Relaxed structures from a DFT study of gaseous TiCl2(NEtMe); name: dichloro(ethylmethylamido)titanium

They can include metastable forms and fragments. An ion may have rearranged or come apart. Learned potentials proposed many of the starting structures.

The neutral form of TiCl2(NEtMe) (3 C, 2 Cl, 8 H, 1 N and 1 Ti atoms, doublet), relaxed in ωB97X-D3(BJ):
15
pbc="F F F"
Ti -2.124 0.322 0.633
Cl -3.208 2.27 0.748
Cl -2.901 -1.591 1.486
C 1.505 -1.107 0.449
C 0.261 -0.949 -0.421
N -0.463 0.302 -0.188
C 0.207 1.508 -0.656
H 2.248 -0.32 0.25
H 1.987 -2.078 0.252
H 1.238 -1.067 1.517
H 0.53 -1.008 -1.492
H -0.429 -1.787 -0.225
H 0.432 1.435 -1.735
H 1.153 1.685 -0.117
H -0.437 2.386 -0.501

The cation of TiCl2(NEtMe) (3 C, 2 Cl, 8 H, 1 N and 1 Ti atoms, charge +1, singlet), relaxed in ωB97X-D3(BJ):
15
pbc="F F F"
Ti -1.28 -0.298 0.804
Cl -3.173 0.64 0.453
Cl -0.805 -0.644 2.877
C -0.023 -1.771 -0.46
C 0.786 -0.448 -0.508
N 0.01 0.661 0.075
C 0.506 2.022 -0.04
H -0.143 -2.212 0.558
H 0.515 -2.56 -1.003
H -1 -1.705 -0.996
H 1.747 -0.575 0.016
H 0.972 -0.215 -1.568
H 0.615 2.29 -1.103
H 1.481 2.11 0.464
H -0.209 2.707 0.432

The anion of TiCl2(NEtMe) (3 C, 2 Cl, 8 H, 1 N and 1 Ti atoms, charge -1, triplet), relaxed in ωB97X-D3(BJ):
15
pbc="F F F"
Ti 1.017 -1.659 -0.538
Cl 0.341 -3.489 0.808
Cl 2.947 -1.385 -1.879
C 0.58 0.57 1.722
C -0.36 0.863 0.556
N -0.214 -0.1 -0.505
C -1.109 0.179 -1.598
H 1.632 0.607 1.393
H 0.389 -0.436 2.131
H 0.451 1.303 2.538
H -0.167 1.9 0.189
H -1.408 0.88 0.939
H -2.183 0.148 -1.298
H -0.978 -0.564 -2.406
H -0.937 1.183 -2.051

The neutral form of TiCl(NEtMe) (3 C, 1 Cl, 8 H, 1 N and 1 Ti atoms, triplet), relaxed in ωB97X-D3(BJ):
14
pbc="F F F"
Ti 1.837 -0.14 -0.476
Cl 3.536 -1.225 -1.528
C 0.396 1.557 0.894
C -0.683 0.549 0.493
N -0.044 -0.484 -0.291
C -0.933 -1.522 -0.758
H 1.185 1.076 1.512
H 0.014 2.391 1.498
H 0.865 2.024 0.001
H -1.164 0.141 1.405
H -1.479 1.07 -0.077
H -1.735 -1.118 -1.408
H -0.37 -2.265 -1.344
H -1.424 -2.054 0.08

The cation of TiCl(NEtMe) (3 C, 1 Cl, 8 H, 1 N and 1 Ti atoms, charge +1, doublet), relaxed in ωB97X-D3(BJ):
14
pbc="F F F"
Ti -0.189 -1.085 1.342
Cl -0.664 -1.252 3.459
C 0.394 -1.551 -0.925
C 0.219 -0.017 -0.93
N -0.149 0.459 0.409
C -0.352 1.89 0.579
H 0.67 -1.914 -1.924
H -0.55 -2.105 -0.697
H 1.237 -1.9 -0.279
H 1.166 0.448 -1.251
H -0.567 0.249 -1.657
H -1.165 2.24 -0.077
H 0.571 2.437 0.329
H -0.62 2.101 1.623

The anion of TiCl(NEtMe) (3 C, 1 Cl, 8 H, 1 N and 1 Ti atoms, charge -1, doublet), relaxed in ωB97X-D3(BJ):
14
pbc="F F F"
Ti 2.02 -0.414 -0.858
Cl 3.837 0.992 -0.541
C -0.064 1.494 1.048
C -0.764 0.292 0.423
N 0.131 -0.508 -0.369
C -0.533 -1.65 -0.959
H 0.764 1.167 1.697
H -0.769 2.094 1.65
H 0.371 2.14 0.268
H -1.226 -0.32 1.233
H -1.62 0.653 -0.196
H -1.366 -1.356 -1.637
H 0.176 -2.246 -1.564
H -0.957 -2.339 -0.194
